Relaxed structures: Ge/GaAs0.375P0.625 on Ge(110)

Each layer is strained to the substrate's lattice, and an alloy is one quasirandom cell.

Bulk GaAs0.375P0.625, strained in its (110) plane (GaAs0.375P0.625), relaxed in r2SCAN+rVV10:
{"group": "Pm", "cell": {"a": 7.711, "b": 7.99, "c": 11.3, "beta": 90.0}, "sites": [["As", "1a", 0.1229, 0, 0.3782], ["As", "1a", 0.6266, 0, 0.8743], ["As", "1a", 0.6273, 0, 0.3782], ["As", "1b", 0.6268, 0.5, 0.3783], ["As", "2c", 0.3732, 0.252, 0.124], ["Ga", "1a", 0.3685, 0, 0.747], ["Ga", "1a", 0.3749, 0, 0.2489], ["Ga", "1a", 0.8754, 0, 0.2424], ["Ga", "1a", 0.8811, 0, 0.7451], ["Ga", "1b", 0.3683, 0.5, 0.2533], ["Ga", "1b", 0.3747, 0.5, 0.751], ["Ga", "1b", 0.8754, 0.5, 0.749], ["Ga", "1b", 0.8813, 0.5, 0.2468], ["Ga", "2c", 0.1194, 0.2502, 0.9935], ["Ga", "2c", 0.1241, 0.2565, 0.5023], ["Ga", "2c", 0.6257, 0.2502, 0.5066], ["Ga", "2c", 0.631, 0.2568, 0.9978], ["P", "1a", 0.1229, 0, 0.8737], ["P", "1b", 0.1228, 0.5, 0.3781], ["P", "1b", 0.1231, 0.5, 0.8738], ["P", "1b", 0.627, 0.5, 0.8738], ["P", "2c", 0.373, 0.2518, 0.6282], ["P", "2c", 0.8769, 0.2517, 0.6281], ["P", "2c", 0.8772, 0.2519, 0.1236]]}

A superlattice of the two layers (12 As, 32 Ga, 64 Ge and 20 P atoms), relaxed in r2SCAN:
128
Lattice="7.9903 0 0 0 11.3 0 0 0 31.4032" pbc="T T T"
Ge 3.996 0.044 1
Ge 7.989 0.044 1
Ge 1.998 4.258 0.956
Ge 5.993 4.262 0.962
Ge 3.997 5.689 0.976
Ge 7.988 5.689 0.976
Ge 1.998 9.918 0.967
Ge 5.993 9.92 0.954
Ge 0.002 1.512 2.972
Ge 3.994 1.512 2.972
Ge 1.998 2.934 3.005
Ge 5.993 2.929 3.006
Ge 0.002 7.154 2.959
Ge 3.994 7.154 2.959
Ge 1.998 8.577 3.003
Ge 5.993 8.573 2.99
Ge 0 0.087 4.97
Ge 3.995 0.087 4.97
Ge 1.998 4.327 5.004
Ge 5.993 4.326 5.006
Ge 0 5.74 4.969
Ge 3.995 5.74 4.969
Ge 1.998 9.972 5.005
Ge 5.993 9.971 4.994
Ge -0.001 1.496 6.974
Ge 3.996 1.496 6.974
Ge 1.998 2.91 6.995
Ge 5.993 2.912 7.001
Ge -0.001 7.149 6.974
Ge 3.996 7.149 6.974
Ge 1.998 8.561 7.001
Ge 5.993 8.563 6.994
Ge 0 0.084 8.974
Ge 3.996 0.084 8.974
Ge 1.998 4.326 8.989
Ge 5.993 4.324 9
Ge 0 5.739 8.977
Ge 3.996 5.739 8.977
Ge 1.998 9.97 9.002
Ge 5.993 9.97 8.999
Ge 0.001 1.502 10.965
Ge 3.994 1.502 10.965
Ge 1.998 2.916 10.986
Ge 5.993 2.914 11.002
Ge 0.001 7.145 10.98
Ge 3.995 7.145 10.98
Ge 1.998 8.562 11.007
Ge 5.993 8.559 11.004
Ge 3.998 0.108 12.966
Ge 7.987 0.108 12.966
Ge 1.998 4.325 12.99
Ge 5.993 4.328 13.009
Ge 0 5.746 12.985
Ge 3.995 5.746 12.985
Ge 1.998 9.989 13.005
Ge 5.993 9.992 12.997
Ge 1.998 2.845 14.946
Ge 4 1.43 15.017
Ge 7.986 1.43 15.017
Ge 5.993 2.875 14.995
Ge 4.004 7.102 15.019
Ge 7.982 7.102 15.019
Ge 1.998 8.514 14.974
Ge 5.993 8.529 14.972
P 5.993 4.22 16.948
P 1.998 9.811 16.942
Ga 0 11.171 16.902
Ga 3.995 11.171 16.902
As 1.998 4.232 16.962
Ga 4.051 5.631 16.964
Ga 7.935 5.631 16.964
P 5.993 9.816 16.956
Ga 5.993 2.766 18.817
Ga 1.998 8.341 18.82
As 4.013 1.312 18.881
As 7.973 1.312 18.881
Ga 1.998 2.711 18.869
P 4.01 7.015 18.897
P 7.975 7.015 18.897
Ga 5.993 8.39 18.879
As 1.998 4.19 20.81
As 5.993 4.193 20.807
Ga 3.997 5.64 20.831
Ga 7.988 5.64 20.831
As 1.997 9.801 20.802
P 5.993 9.795 20.817
Ga 4.049 11.193 20.864
Ga 7.936 11.194 20.864
Ga 1.998 2.658 22.73
Ga 5.993 8.384 22.732
P 4.01 1.317 22.76
P 7.976 1.317 22.76
Ga 5.993 2.706 22.771
P 4.008 7.019 22.759
P 7.977 7.019 22.759
Ga 1.998 8.343 22.767
As 1.998 4.191 24.639
P 5.993 4.192 24.629
P 1.998 9.795 24.632
P 5.993 9.798 24.635
Ga 3.997 11.149 24.627
Ga 7.989 11.149 24.627
Ga 4.046 5.594 24.657
Ga 7.939 5.594 24.657
Ga 5.993 2.781 26.522
Ga 1.998 8.357 26.519
As 4.012 1.32 26.589
As 7.974 1.32 26.589
Ga 1.998 2.73 26.584
P 4.01 7.019 26.572
P 7.976 7.019 26.572
Ga 5.993 8.404 26.565
As 1.998 4.192 28.524
As 5.993 4.192 28.505
Ga 3.996 5.631 28.513
Ga 7.989 5.631 28.513
As 1.998 9.789 28.502
P 5.993 9.781 28.507
Ga 4.046 11.174 28.569
Ga 7.939 11.174 28.569
P 4.004 1.351 30.437
P 7.982 1.351 30.437
P 4.001 7.033 30.434
P 7.985 7.033 30.434
Ga 5.993 8.403 30.444
Ga 1.998 2.706 30.477
Ga 5.993 2.723 30.475
Ga 1.998 8.368 30.487
